Relaxed surfaces of Nb4GaC2 (P63/mmc)

Miller indices refer to the conventional cell with roughly a = 3.1 Å, c = 23.6 Å. A slab's termination, or an adsorbate's site, needn't be the most stable one. Unless it was free, the lattice is the bulk crystal's, which may come from another functional.

A (10-11) slab (16 C, 8 Ga and 32 Nb atoms), relaxed in r2SCAN:
56
Lattice="3.1301 0 0 1.5651 23.7281 0 0 0 27.7963" pbc="T T F"
Ga 1.565 5.683 7.525
Nb 3.13 3.48 8.223
C 1.565 2.07 8.652
Nb 3.13 7.693 8.66
C 1.565 8.949 9.396
Nb 3.13 12.737 9.404
Nb 3.13 0.865 9.542
C 1.565 13.944 10.137
Ga 3.13 5.411 10.173
Nb 3.13 21.967 10.315
Nb 3.13 10.047 10.463
Nb 1.565 3.145 10.735
C 1.565 20.595 10.859
Nb 1.565 7.502 11.195
Nb 3.13 14.933 11.257
C 3.13 1.795 11.477
Nb 3.13 19.354 11.709
Nb 1.565 12.429 11.89
Nb 1.565 0.482 12.231
C 3.13 8.676 12.186
Ga 1.565 17.059 12.287
Ga 1.565 5.13 12.736
C 3.13 13.557 12.923
Nb 1.565 21.654 12.903
Nb 1.565 9.772 13.232
Nb 3.13 2.86 13.387
C 3.13 20.33 13.642
Nb 3.13 7.201 13.837
Nb 1.565 14.669 13.96
C 1.565 1.54 14.155
Nb 1.565 19.01 14.41
Nb 3.13 12.098 14.565
Nb 3.13 0.216 14.893
C 1.565 8.313 14.873
Ga 3.13 16.74 15.06
Ga 3.13 4.811 15.509
C 1.565 13.194 15.611
Nb 3.13 21.388 15.565
Nb 3.13 9.441 15.907
Nb 1.565 2.516 16.088
C 1.565 20.075 16.319
Nb 1.565 6.937 16.54
Nb 3.13 14.368 16.601
C 3.13 1.275 16.937
Nb 3.13 18.725 17.061
Nb 1.565 11.823 17.333
Nb 3.13 23.631 17.481
Ga 1.565 16.459 17.623
C 3.13 7.925 17.66
Nb 1.565 21.005 18.254
Nb 1.565 9.133 18.392
C 3.13 12.921 18.4
Nb 1.565 14.176 19.136
C 3.13 19.8 19.144
Nb 1.565 18.39 19.573
Ga 3.13 16.187 20.272

A (0001) slab (4 C, 2 Ga and 8 Nb atoms), relaxed in r2SCAN with the first 8 atoms held:
14
Lattice="3.1301 0 0 -1.5651 2.7108 0 0 0 36.1857" pbc="T T F"
Nb 1.565 0.904 12.033
Nb 0 1.807 14.533
C 0 0 15.76
Nb 1.565 0.904 17.009
Ga 0 1.807 19.176
Nb 1.565 0.904 21.343
C 0 0 22.593
Nb 0 1.807 23.82
Ga 1.565 0.904 7.399
Nb 0 1.807 9.565
C 0 0 10.811
Nb 1.565 0.904 26.334
C 0 0 27.576
Nb 0 1.807 28.78

A (10-10) slab (16 C, 8 Ga and 32 Nb atoms), relaxed in r2SCAN:
56
Lattice="3.1301 0 0 0 23.5728 0 0 0 29.2375" pbc="T T F"
Ga 1.565 5.893 7.581
Nb 0 3.78 8.511
Nb 0 8.006 8.511
C 1.565 2.427 9.093
C 1.565 9.359 9.093
Nb 0 1.327 10.108
Nb 0 10.46 10.108
Ga 0 5.893 10.247
Nb 1.565 3.715 11.052
Nb 1.565 8.071 11.052
Nb 1.565 12.988 11.136
Nb 1.565 22.372 11.136
C 0 14.294 11.82
C 0 21.065 11.82
C 0 2.459 11.938
C 0 9.327 11.938
Nb 1.565 1.231 12.822
Ga 1.565 5.893 12.842
Nb 1.565 10.555 12.822
Nb 1.565 15.443 12.791
Nb 1.565 19.916 12.791
Ga 0 17.68 13.568
Nb 0 3.717 13.728
Nb 0 8.069 13.728
Nb 0 13.03 13.742
Nb 0 22.329 13.742
C 1.565 2.484 14.625
C 1.565 9.302 14.625
C 1.565 14.271 14.613
C 1.565 21.088 14.613
Nb 0 1.244 15.496
Nb 0 10.543 15.496
Nb 0 15.504 15.51
Nb 0 19.855 15.51
Ga 0 5.893 15.67
Nb 1.565 3.657 16.446
Nb 1.565 8.129 16.446
Nb 1.565 13.018 16.416
Ga 1.565 17.68 16.396
Nb 1.565 22.342 16.416
C 0 14.246 17.299
C 0 21.113 17.299
C 0 2.507 17.417
C 0 9.279 17.417
Nb 1.565 1.201 18.101
Nb 1.565 10.585 18.101
Nb 1.565 15.501 18.186
Nb 1.565 19.858 18.186
Ga 0 17.68 18.99
Nb 0 13.113 19.129
Nb 0 22.246 19.129
C 1.565 14.214 20.144
C 1.565 21.145 20.144
Nb 0 15.566 20.727
Nb 0 19.793 20.727
Ga 1.565 17.68 21.656

A (10-13) slab (16 C, 8 Ga and 32 Nb atoms), relaxed in r2SCAN:
56
Lattice="3.1301 0 0 1.5651 24.9361 0 0 0 26.6065" pbc="T T F"
Nb 3.13 6.895 7.579
Ga 3.13 4.239 8.422
C 1.565 7.914 8.514
Nb 1.565 1.968 8.665
C 3.13 0.508 8.798
Nb 3.13 11.569 9.225
Nb 3.13 24.092 9.41
Nb 1.565 21.332 9.644
Nb 3.13 8.75 9.8
Nb 1.565 6.103 9.94
C 3.13 19.876 9.867
C 1.565 12.589 10.175
Nb 1.565 18.512 10.473
Ga 3.13 16.104 10.665
Ga 1.565 3.528 10.959
Nb 3.13 1.16 11.068
C 3.13 7.041 11.18
Nb 3.13 13.404 11.418
C 3.13 24.593 11.476
Nb 1.565 10.789 11.634
Nb 1.565 23.136 11.941
Nb 3.13 20.494 12.112
Nb 1.565 7.925 12.414
Nb 3.13 5.283 12.522
C 1.565 19.048 12.566
C 3.13 11.712 12.855
Ga 1.565 15.226 13.043
Nb 3.13 17.603 13.058
Nb 1.565 0.261 13.549
Ga 3.13 2.638 13.563
C 1.565 6.152 13.752
C 1.565 23.752 14.041
Nb 1.565 12.581 14.085
Nb 3.13 9.939 14.192
Nb 3.13 22.306 14.494
Nb 1.565 19.664 14.665
Nb 3.13 7.075 14.973
C 3.13 18.207 15.13
Nb 1.565 4.46 15.189
C 1.565 10.823 15.427
Nb 1.565 16.704 15.538
Ga 3.13 14.336 15.648
Ga 1.565 1.76 15.942
Nb 1.565 24.288 16.133
C 3.13 5.275 16.431
Nb 3.13 11.76 16.667
C 3.13 22.924 16.739
Nb 1.565 9.113 16.807
Nb 1.565 21.468 16.962
Nb 3.13 18.708 17.197
Nb 1.565 6.294 17.382
C 1.565 17.355 17.809
Nb 3.13 15.896 17.941
C 3.13 9.95 18.092
Ga 1.565 13.625 18.184
Nb 1.565 10.969 19.028

A (0001) slab (4 C, 2 Ga and 8 Nb atoms), relaxed in r2SCAN:
14
Lattice="3.1301 0 0 -1.5651 2.7108 0 0 0 35.8526" pbc="T T F"
Nb 1.565 0.904 7.47
C 0 0 8.616
Nb 0 1.807 9.86
Ga 1.565 0.904 12.046
Nb 0 1.807 14.204
C 0 0 15.452
Nb 1.565 0.904 16.677
Nb 0 1.807 19.176
C 0 0 20.4
Nb 1.565 0.904 21.649
Ga 0 1.807 23.807
Nb 1.565 0.904 25.993
C 0 0 27.237
Nb 0 1.807 28.382

A (10-18) slab (24 C, 12 Ga and 48 Nb atoms), relaxed in r2SCAN:
84
Lattice="3.1301 0 0 0 32.0307 0 0 0 26.3593" pbc="T T F"
Nb 1.565 10.557 7.542
Ga 1.565 13.435 7.682
Nb 0 23.233 7.741
C 1.565 24.705 7.663
C 1.565 8.623 8.024
Nb 0 26.118 8.114
Nb 1.565 3.478 8.188
Nb 0 15.803 8.41
C 1.565 17.314 8.404
Nb 1.565 6.601 8.531
C 1.565 1.489 8.593
Nb 0 18.754 8.751
Ga 1.565 28.378 8.754
Nb 1.565 31.471 9.01
Nb 0 8.991 9.472
Ga 0 11.778 9.541
Nb 1.565 21.292 9.599
C 0 22.81 9.788
Nb 0 1.738 10.047
C 0 6.832 9.961
Nb 1.565 24.358 9.968
Nb 1.565 13.951 10.433
C 0 31.6 10.443
Nb 0 4.7 10.453
C 0 15.476 10.542
Nb 1.565 16.983 10.703
Ga 0 26.628 10.781
Nb 0 29.445 10.882
Nb 1.565 7.13 11.463
Ga 1.565 9.94 11.641
Nb 0 19.467 11.613
C 1.565 20.989 11.745
C 1.565 4.99 11.946
Nb 0 22.522 11.917
Nb 1.565 31.863 11.959
Nb 0 12.127 12.416
C 1.565 29.714 12.402
Nb 1.565 2.88 12.463
C 1.565 13.662 12.583
Nb 0 15.18 12.71
Ga 1.565 24.752 12.743
Nb 1.565 27.58 12.892
Nb 0 5.281 13.468
Ga 0 8.109 13.617
Nb 1.565 17.681 13.65
C 0 19.199 13.777
Nb 1.565 20.734 13.943
Nb 0 29.981 13.896
C 0 3.147 13.957
Nb 0 0.998 14.4
Nb 1.565 10.339 14.443
C 0 27.871 14.413
C 0 11.872 14.615
Nb 1.565 13.395 14.746
Ga 0 22.921 14.718
Nb 0 25.731 14.897
Nb 1.565 3.416 15.478
Ga 1.565 6.233 15.579
Nb 0 15.878 15.656
C 1.565 17.385 15.817
C 1.565 1.261 15.916
Nb 0 18.91 15.926
Nb 1.565 28.161 15.907
Nb 1.565 31.123 16.312
Nb 0 8.503 16.392
C 1.565 26.029 16.399
C 1.565 10.051 16.571
Nb 0 11.569 16.76
Ga 1.565 21.084 16.818
Nb 1.565 23.87 16.887
Nb 0 1.39 17.349
Ga 0 4.483 17.605
Nb 1.565 14.107 17.608
Nb 0 26.26 17.828
C 0 31.372 17.766
Nb 1.565 17.058 17.95
C 0 15.547 17.955
Nb 1.565 6.743 18.246
Nb 0 29.383 18.172
C 0 24.238 18.335
Nb 1.565 9.629 18.619
C 0 8.156 18.697
Ga 0 19.426 18.677
Nb 0 22.304 18.818

A (10-15) slab (20 C, 10 Ga and 40 Nb atoms), relaxed in r2SCAN:
70
Lattice="3.1301 0 0 1.5651 27.1916 0 0 0 26.4113" pbc="T T F"
C 3.13 12.213 7.437
Nb 1.565 4.825 8.318
Nb 3.13 10.424 8.31
Ga 1.565 15.799 8.361
C 1.565 19.673 8.36
Nb 3.13 21.142 8.44
Nb 1.565 12.964 8.5
C 3.13 25.372 8.474
Nb 1.565 26.836 8.621
Ga 1.565 1.965 8.729
Nb 3.13 18.202 8.654
Nb 3.13 7.328 8.841
Nb 1.565 23.907 8.796
C 1.565 11.052 9.629
C 3.13 5.322 9.651
Ga 3.13 14.445 10.526
Nb 3.13 3.366 10.624
Nb 1.565 9.032 10.628
Nb 1.565 19.812 10.674
C 3.13 18.294 10.808
Nb 3.13 25.488 10.809
C 1.565 23.948 10.94
Nb 3.13 11.66 11.035
Nb 1.565 16.776 10.995
Nb 1.565 5.937 11.064
Nb 3.13 22.434 11.086
Ga 3.13 0.635 11.155
C 1.565 3.988 12.036
C 3.13 9.687 12.006
Nb 1.565 2.036 12.993
Nb 3.13 7.716 12.992
Ga 1.565 13.062 12.957
Nb 3.13 18.445 12.984
Nb 1.565 24.133 13.127
C 1.565 16.931 13.155
Nb 3.13 15.387 13.284
C 3.13 22.589 13.256
Nb 3.13 4.612 13.419
Nb 1.565 10.292 13.418
Nb 1.565 21.075 13.427
Ga 3.13 26.457 13.454
C 3.13 2.642 14.405
C 1.565 8.34 14.375
Nb 1.565 6.391 15.348
Ga 3.13 11.693 15.256
Nb 1.565 17.085 15.325
Nb 3.13 0.668 15.376
Nb 3.13 22.744 15.417
C 3.13 15.572 15.472
Nb 1.565 14.032 15.603
C 1.565 21.226 15.604
Nb 3.13 19.708 15.738
Nb 1.565 3.296 15.784
Nb 3.13 8.963 15.787
Ga 1.565 25.075 15.886
C 1.565 1.276 16.782
C 3.13 7.006 16.76
Nb 3.13 5 17.57
Nb 3.13 15.613 17.615
Ga 1.565 10.363 17.682
Nb 3.13 12.684 17.79
Nb 1.565 21.318 17.757
C 1.565 14.148 17.938
Nb 3.13 26.556 17.911
Nb 1.565 18.378 17.971
Nb 3.13 1.904 18.101
Nb 1.565 7.504 18.094
C 3.13 19.847 18.051
Ga 3.13 23.72 18.05
C 3.13 0.115 18.974

A (20-21) slab (32 C, 16 Ga and 64 Nb atoms), relaxed in r2SCAN:
112
Lattice="3.1301 0 0 1.5651 47.2234 0 0 0 29.8902" pbc="T T F"
Ga 1.565 5.743 7.63
Nb 3.13 3.603 8.481
Nb 3.13 7.795 8.675
Ga 1.565 29.377 8.816
C 1.565 2.227 9.002
C 1.565 9.117 9.322
Nb 3.13 27.202 9.604
Nb 3.13 31.444 9.85
Nb 3.13 1.076 9.962
C 1.565 25.812 10.097
Ga 3.13 5.617 10.319
Nb 3.13 10.174 10.384
Nb 3.13 36.516 10.376
C 1.565 32.732 10.529
Nb 3.13 45.729 10.864
Nb 1.565 3.41 11.025
Nb 3.13 24.651 11.045
C 1.565 37.752 11.057
Nb 1.565 7.749 11.224
Nb 1.565 12.654 11.517
Ga 3.13 29.227 11.46
Nb 3.13 33.874 11.548
C 1.565 44.392 11.48
C 3.13 2.114 11.848
Nb 1.565 22.059 11.949
Nb 1.565 26.988 12.125
Nb 3.13 38.788 12.134
C 3.13 8.963 12.164
C 3.13 13.93 12.256
Nb 1.565 31.364 12.389
Nb 3.13 43.198 12.391
C 3.13 20.716 12.563
Nb 1.565 0.845 12.669
Ga 1.565 5.495 12.917
C 3.13 25.673 12.932
Nb 1.565 36.316 12.875
Nb 1.565 10.15 13.099
Ga 1.565 40.946 13.078
Nb 1.565 15.036 13.276
C 3.13 32.581 13.328
Nb 1.565 19.518 13.474
Nb 1.565 45.554 13.468
Nb 3.13 3.28 13.701
Nb 1.565 24.399 13.75
Nb 3.13 7.626 13.898
C 3.13 37.487 13.86
Ga 1.565 29.066 14.03
Nb 3.13 12.583 14.12
Ga 3.13 17.24 14.151
Nb 1.565 33.722 14.326
C 3.13 44.271 14.273
C 1.565 2.005 14.536
Nb 3.13 21.878 14.548
C 1.565 8.818 14.846
Nb 3.13 26.832 14.785
Nb 1.565 38.641 14.848
C 1.565 13.783 15.044
Nb 3.13 31.182 15.042
Nb 1.565 42.992 15.105
Nb 3.13 0.723 15.342
C 1.565 20.595 15.355
C 1.565 25.553 15.618
Nb 3.13 36.102 15.564
Ga 3.13 5.36 15.739
Nb 3.13 10.017 15.77
Ga 3.13 40.758 15.86
Nb 3.13 14.974 15.993
C 1.565 32.337 16.03
Nb 3.13 45.425 16.141
Nb 3.13 19.32 16.189
Nb 1.565 3.083 16.416
Nb 3.13 24.269 16.422
Nb 1.565 7.564 16.614
C 1.565 37.242 16.563
Nb 1.565 12.45 16.791
Ga 3.13 28.878 16.812
Ga 1.565 17.106 16.973
Nb 3.13 33.508 17.015
C 1.565 44.151 16.958
Nb 1.565 21.755 17.221
C 3.13 1.885 17.327
Nb 1.565 26.626 17.499
Nb 3.13 38.46 17.502
C 3.13 8.67 17.634
C 3.13 13.637 17.726
Nb 1.565 31.036 17.756
Nb 3.13 42.836 17.765
Nb 1.565 0.541 17.941
C 3.13 20.486 18.042
Nb 1.565 35.949 18.343
Nb 1.565 9.946 18.374
C 3.13 25.432 18.41
Ga 1.565 40.597 18.43
Nb 1.565 14.851 18.666
C 3.13 32.071 18.833
Nb 1.565 45.173 18.845
Nb 1.565 19.191 18.865
Nb 1.565 24.094 19.026
C 3.13 37.091 19.362
Nb 3.13 12.427 19.506
Nb 1.565 33.308 19.514
Ga 3.13 16.983 19.572
C 3.13 44.012 19.793
Nb 3.13 21.524 19.928
Nb 1.565 38.379 20.041
Nb 1.565 42.622 20.287
C 1.565 13.484 20.569
C 1.565 20.374 20.888
Ga 3.13 40.447 21.074
Nb 3.13 14.806 21.215
Nb 3.13 18.998 21.409
Ga 1.565 16.858 22.26

A (1 0 -1 11) slab (28 C, 14 Ga and 56 Nb atoms), relaxed in r2SCAN:
98
Lattice="3.1301 0 0 1.5651 38.0108 0 0 0 26.3054" pbc="T T F"
Nb 1.567 8.648 7.532
Nb 1.565 15.874 7.533
C 1.566 6.645 7.701
C 3.13 17.332 7.759
Nb 1.566 4.606 7.876
Ga 1.563 11.446 8.044
Nb 1.564 23.281 8.026
C 3.129 24.75 8.191
Ga 1.566 30.654 8.175
Nb 1.565 18.713 8.33
Nb 1.564 37.501 8.715
C 1.565 35.481 8.827
Nb 1.564 26.05 8.885
Nb 1.565 33.384 8.855
Nb 3.13 13.653 9.105
Nb 3.131 6.785 9.185
C 3.131 4.583 9.303
Nb 3.131 2.399 9.497
C 1.565 15.128 9.527
Nb 3.129 21.048 9.545
Ga 3.129 28.332 9.59
Ga 3.131 9.532 9.671
Nb 3.13 16.596 9.942
C 1.564 22.509 9.969
C 3.13 33.249 10.31
Nb 3.13 35.456 10.287
Nb 3.129 24.004 10.404
Nb 3.13 31.051 10.445
Nb 1.566 4.639 10.834
Nb 1.565 11.541 10.885
C 1.566 2.458 10.985
Nb 1.566 0.276 11.176
C 3.13 13.029 11.209
Nb 1.565 18.922 11.238
Ga 1.566 7.393 11.467
Nb 1.565 14.5 11.6
C 3.129 20.399 11.616
Ga 1.564 26.084 11.575
C 1.565 31.055 11.943
Nb 1.565 33.262 11.852
Nb 1.564 21.883 12.029
Nb 1.565 28.846 12.017
Nb 3.131 2.514 12.52
Nb 3.131 9.446 12.563
C 3.131 0.344 12.717
Nb 1.565 36.183 12.853
C 1.566 10.942 12.969
Nb 3.13 16.819 12.964
Ga 3.131 5.287 13.109
Ga 3.13 23.951 13.197
Nb 3.13 12.419 13.342
C 1.565 18.296 13.336
Nb 3.13 31.066 13.452
C 3.13 28.894 13.589
Nb 3.129 19.792 13.742
Nb 3.13 26.724 13.785
Nb 1.565 0.392 14.288
Nb 1.566 7.354 14.276
C 3.13 36.193 14.363
Nb 3.13 33.987 14.454
Ga 1.566 3.154 14.731
C 3.131 8.838 14.69
Nb 1.565 14.738 14.706
Ga 1.564 21.845 14.838
Nb 1.566 10.316 15.068
C 3.13 16.208 15.097
Nb 1.565 28.961 15.13
C 1.564 26.78 15.321
Nb 1.565 17.697 15.421
Nb 1.564 24.599 15.471
Nb 3.131 5.234 15.901
Nb 1.565 36.198 15.861
Nb 1.566 31.793 16.018
C 1.565 34 15.996
C 1.566 6.729 16.336
Nb 3.13 12.641 16.363
Ga 3.13 19.706 16.634
Ga 3.132 0.906 16.715
Nb 3.131 8.19 16.76
C 1.565 14.11 16.779
Nb 3.129 26.839 16.809
C 3.13 24.654 17.002
Nb 3.129 22.453 17.121
Nb 3.13 15.585 17.2
Nb 1.566 3.187 17.42
C 3.131 31.768 17.478
Nb 3.13 33.865 17.451
Nb 3.131 29.747 17.591
Nb 1.565 10.525 17.975
C 3.131 4.488 18.115
Ga 3.13 36.595 18.131
Nb 1.566 5.956 18.28
Ga 1.567 17.792 18.261
Nb 1.564 24.632 18.429
C 3.13 11.906 18.546
C 1.564 22.593 18.604
Nb 1.565 13.364 18.773
Nb 1.563 20.59 18.774

A (10-16) slab (20 C, 10 Ga and 40 Nb atoms), relaxed in r2SCAN:
70
Lattice="3.1301 0 0 0 28.6394 0 0 0 25.4225" pbc="T T F"
C 1.565 0.569 7.387
C 0 14.665 7.437
Nb 0 2.029 7.641
Nb 1.565 7.215 7.739
Nb 0 27.76 7.653
Ga 1.565 4.336 7.916
Nb 0 12.81 8.165
Nb 0 9.667 8.458
Nb 1.565 15.328 8.555
Ga 1.565 18.179 8.641
C 1.565 22.046 8.96
C 0 7.603 9.109
Nb 0 20.549 9.141
Nb 0 23.509 9.152
C 1.565 13.329 9.526
Nb 1.565 0.519 9.708
Nb 1.565 26.107 9.742
C 0 27.62 9.75
Nb 0 5.579 9.925
Ga 0 2.827 10.234
Nb 1.565 11.234 10.359
Nb 1.565 8.104 10.565
Ga 0 16.648 10.688
Nb 0 13.822 10.976
C 0 20.456 11.305
Nb 1.565 21.967 11.29
C 1.565 6.084 11.381
Nb 1.565 18.931 11.357
C 0 11.774 11.785
Nb 0 24.525 11.929
C 1.565 26.055 11.892
Nb 0 27.6 11.908
Nb 1.565 4.062 12.181
Ga 1.565 1.262 12.424
Nb 0 9.731 12.611
Nb 0 6.593 12.811
Ga 1.565 15.062 12.999
Nb 1.565 12.262 13.241
Nb 0 17.363 13.514
C 1.565 18.908 13.53
Nb 0 20.438 13.493
C 0 4.549 13.637
C 1.565 10.24 14.041
Nb 1.565 22.996 14.132
C 0 24.507 14.117
Nb 1.565 26.031 14.066
Nb 0 2.502 14.446
Ga 0 28.315 14.734
Nb 1.565 8.22 14.858
Nb 1.565 5.09 15.064
Ga 0 13.496 15.188
Nb 0 10.744 15.498
Nb 1.565 15.805 15.714
C 0 17.343 15.672
Nb 1.565 18.856 15.681
C 1.565 2.994 15.896
C 0 8.72 16.314
Nb 0 21.454 16.271
Nb 0 24.414 16.281
C 1.565 22.917 16.462
Ga 1.565 26.784 16.781
Nb 1.565 0.996 16.867
Nb 0 6.657 16.964
Nb 0 3.513 17.258
Ga 1.565 11.987 17.506
Nb 1.565 9.109 17.683
Nb 0 14.294 17.781
Nb 0 17.203 17.77
C 0 1.658 17.985
C 1.565 15.755 18.035

A (10-15) slab (20 C, 10 Ga and 40 Nb atoms), relaxed in r2SCAN:
70
Lattice="3.1301 0 0 1.5651 27.1916 0 0 0 26.6488" pbc="T T F"
C 3.13 8.027 7.524
Nb 3.13 6.247 8.36
Ga 3.13 17.058 8.49
C 3.13 20.947 8.485
Nb 1.565 22.414 8.531
C 1.565 26.627 8.478
Nb 1.565 0.9 8.625
Nb 1.565 8.78 8.626
Nb 1.565 11.82 8.583
Nb 1.565 19.482 8.795
Nb 3.13 25.173 8.825
Ga 3.13 3.212 8.858
Nb 3.13 14.365 9.016
C 1.565 6.816 9.685
C 3.13 12.391 9.889
Nb 1.565 4.766 10.628
Nb 3.13 10.405 10.847
Ga 1.565 15.769 10.834
Nb 3.13 21.112 10.793
Nb 1.565 26.811 10.813
C 1.565 19.598 10.953
C 3.13 25.257 10.96
Nb 3.13 7.388 11.109
Nb 1.565 23.741 11.145
Ga 1.565 1.993 11.155
Nb 3.13 18.077 11.155
Nb 1.565 12.983 11.315
C 3.13 5.406 12.031
C 1.565 10.991 12.247
Nb 3.13 3.424 12.996
Nb 1.565 19.788 13.127
Nb 3.13 25.477 13.13
Nb 1.565 9.036 13.213
Ga 3.13 14.411 13.203
C 3.13 18.276 13.325
C 1.565 23.947 13.324
Ga 3.13 0.619 13.446
Nb 1.565 5.995 13.436
Nb 1.565 16.745 13.519
Nb 3.13 22.435 13.522
Nb 3.13 11.606 13.652
C 1.565 4.04 14.402
C 3.13 9.624 14.618
Nb 1.565 2.047 15.334
Nb 3.13 7.643 15.54
Ga 1.565 13.038 15.493
Nb 3.13 18.481 15.504
Nb 1.565 24.145 15.494
C 1.565 16.966 15.689
C 3.13 22.624 15.696
Nb 3.13 4.626 15.802
Nb 3.13 15.411 15.836
Ga 3.13 26.454 15.815
Nb 1.565 21.111 15.856
Nb 1.565 10.265 16.021
C 3.13 2.64 16.76
C 1.565 8.215 16.964
Nb 3.13 0.666 17.633
Ga 3.13 11.819 17.791
Nb 1.565 17.05 17.824
Nb 3.13 22.741 17.854
Nb 1.565 6.251 18.023
Nb 1.565 14.131 18.024
Nb 1.565 3.211 18.065
Nb 3.13 19.809 18.117
C 3.13 15.596 18.171
C 1.565 21.275 18.164
Ga 1.565 25.164 18.159
Nb 3.13 8.784 18.288
C 3.13 7.004 19.125

A (10-14) slab (20 C, 10 Ga and 40 Nb atoms), relaxed in r2SCAN:
70
Lattice="3.1301 0 0 0 25.947 0 0 0 29.387" pbc="T T F"
Nb 0 6.323 7.575
Nb 1.565 1.3 8.248
Ga 0 3.608 8.172
C 0 25.763 8.279
C 1.565 7.26 8.6
Nb 1.565 24.413 8.843
Nb 0 10.866 9.622
Nb 1.565 5.344 9.865
Nb 0 7.992 9.947
Nb 0 0.305 10.556
Ga 1.565 2.696 10.624
C 1.565 11.804 10.657
C 1.565 24.756 10.911
C 0 19.189 11.044
Nb 1.565 20.659 10.97
C 0 6.176 11.18
Nb 0 23.264 11.194
Ga 0 15.313 11.411
Nb 1.565 17.745 11.487
Nb 1.565 9.885 11.949
Nb 0 12.515 11.964
Nb 0 4.295 12.34
Nb 1.565 6.928 12.497
Nb 1.565 25.157 13.023
Ga 0 1.568 13.088
C 0 10.703 13.245
Nb 0 19.534 13.341
C 0 23.641 13.308
C 1.565 18.045 13.625
Nb 1.565 22.138 13.617
C 1.565 5.05 13.667
Ga 1.565 14.194 13.711
Nb 0 16.554 13.947
Nb 0 8.817 14.405
Nb 1.565 11.456 14.555
Nb 1.565 3.163 14.832
Nb 0 5.801 14.982
Nb 0 24.012 15.44
Ga 1.565 0.425 15.676
C 1.565 9.569 15.72
Nb 1.565 18.428 15.77
C 1.565 22.521 15.762
Nb 0 21.032 16.046
C 0 3.916 16.142
C 0 16.925 16.079
Ga 0 13.051 16.299
Nb 1.565 15.409 16.364
Nb 1.565 7.691 16.89
Nb 0 10.324 17.047
Nb 0 2.104 17.423
Nb 1.565 4.733 17.438
Nb 1.565 22.821 17.9
Ga 0 25.253 17.976
C 0 8.443 18.207
Nb 0 17.301 18.193
C 0 21.376 18.343
Nb 1.565 19.907 18.417
C 1.565 15.81 18.476
C 1.565 2.815 18.73
Ga 1.565 11.923 18.763
Nb 0 14.314 18.831
Nb 0 6.627 19.44
Nb 1.565 9.275 19.522
Nb 0 3.753 19.765
Nb 1.565 16.153 20.544
C 1.565 7.359 20.787
Nb 1.565 13.319 21.139
C 0 14.803 21.108
Ga 0 11.011 21.215
Nb 0 8.296 21.812
